Relaxed structures: C2/m NbAs2(20-1) on I41md NbP(001)

2 cells of NbAs2(20-1) on 4 of NbP(001), with [010] along [010]; the film is strained by −2.1% and −2.8% in the plane and +1.4% along its normal. The learned potential PET-MAD placed the film on the substrate, for up to three pairs of terminations. DFT then relaxed up to 6 Å on each side of the interface, with the rest of the substrate held and the rest of the film rigid, and the same atoms of each slab alone.

The interface (24 As, 32 Nb and 20 P atoms), relaxed in r2SCAN+rVV10:
76
Lattice="3.3343 0 0 0 13.3372 0 0 0 40.32" pbc="T T F"
P 1.668 1.659 6.919
P 1.668 4.993 6.919
P 1.668 8.327 6.919
P 1.668 11.662 6.919
Nb 0.003 3.326 7.802
Nb 0.003 6.66 7.802
Nb 0.003 9.994 7.802
Nb 0.003 13.329 7.802
P 0.002 1.66 9.739
P 0.002 4.994 9.739
P 0.002 8.328 9.739
P 0.002 11.663 9.739
Nb 1.668 3.328 10.705
Nb 1.668 6.662 10.705
Nb 1.668 9.997 10.705
Nb 1.668 13.331 10.705
P 0 0 12.595
P 0 3.334 12.595
P 0 6.669 12.595
P 0 10.003 12.595
Nb 1.667 1.667 13.538
Nb 1.667 5.002 13.538
Nb 1.667 8.336 13.538
Nb 1.667 11.67 13.538
P 1.666 3.361 15.402
P 1.666 13.305 15.417
P 1.666 6.687 15.475
P 1.666 9.994 15.496
Nb 3.333 1.669 16.267
Nb 3.333 4.996 16.394
Nb 3.333 8.331 16.503
Nb 3.333 11.682 16.452
P 1.665 1.69 18.083
P 1.665 4.965 18.292
P 1.665 8.331 18.442
P 1.665 11.718 18.365
Nb 3.333 0.194 19.18
Nb 3.333 3.206 19.179
Nb 3.332 6.536 19.368
Nb 3.333 10.07 19.378
As 1.665 1.828 20.88
As 1.664 5.466 21.327
As 3.332 12.004 21.322
As 3.332 8.357 21.374
Nb 3.331 3.534 22.17
Nb 1.664 10.166 22.206
Nb 1.665 12.999 23.212
Nb 3.331 6.312 23.265
As 3.332 1.538 23.882
As 1.664 8.207 23.922
As 1.664 4.385 24.126
As 3.331 11.081 24.132
As 3.33 6.054 25.997
As 1.663 12.72 25.984
As 3.333 2.191 26.212
As 1.665 8.859 26.212
Nb 1.662 4.123 26.832
Nb 3.329 10.792 26.832
Nb 3.33 0.214 27.961
Nb 1.663 6.883 27.961
As 1.662 2.145 28.582
As 3.329 8.814 28.582
As 3.331 4.955 28.801
As 1.664 11.623 28.801
As 1.661 6.646 30.686
As 3.328 13.314 30.686
As 1.66 2.752 30.903
As 3.328 9.42 30.903
Nb 3.328 4.683 31.505
Nb 1.66 11.351 31.505
Nb 1.658 0.792 32.636
Nb 3.326 7.461 32.636
As 3.328 2.694 33.286
As 1.661 9.363 33.286
As 1.66 5.554 33.481
As 3.327 12.223 33.481

The strained slab of C2/m NbAs2(20-1) alone (24 As and 12 Nb atoms), relaxed in r2SCAN+rVV10:
36
Lattice="3.3343 0 0 0 13.3372 0 0 0 25.6" pbc="T T F"
As 1.662 5.516 6.705
As 3.329 12.185 6.704
As 1.662 1.66 6.814
As 3.329 8.329 6.814
Nb 3.329 3.569 7.543
Nb 1.662 10.238 7.543
Nb 3.329 6.317 8.675
Nb 1.661 12.986 8.676
As 3.329 1.586 9.233
As 1.662 8.255 9.233
As 1.662 4.369 9.487
As 3.329 11.038 9.487
As 3.328 6.076 11.393
As 1.661 12.745 11.393
As 3.33 2.199 11.608
As 1.663 8.868 11.608
Nb 1.66 4.131 12.228
Nb 3.327 10.8 12.228
Nb 3.328 0.222 13.357
Nb 1.661 6.891 13.357
As 1.66 2.154 13.978
As 3.327 8.822 13.978
As 3.329 4.963 14.197
As 1.662 11.632 14.197
As 1.659 6.654 16.082
As 3.326 13.323 16.082
As 1.658 2.76 16.299
As 3.325 9.429 16.299
Nb 3.325 4.691 16.901
Nb 1.658 11.36 16.901
Nb 1.656 0.8 18.032
Nb 3.323 7.469 18.032
As 3.326 2.702 18.682
As 1.659 9.371 18.682
As 1.658 5.563 18.877
As 3.325 12.231 18.877
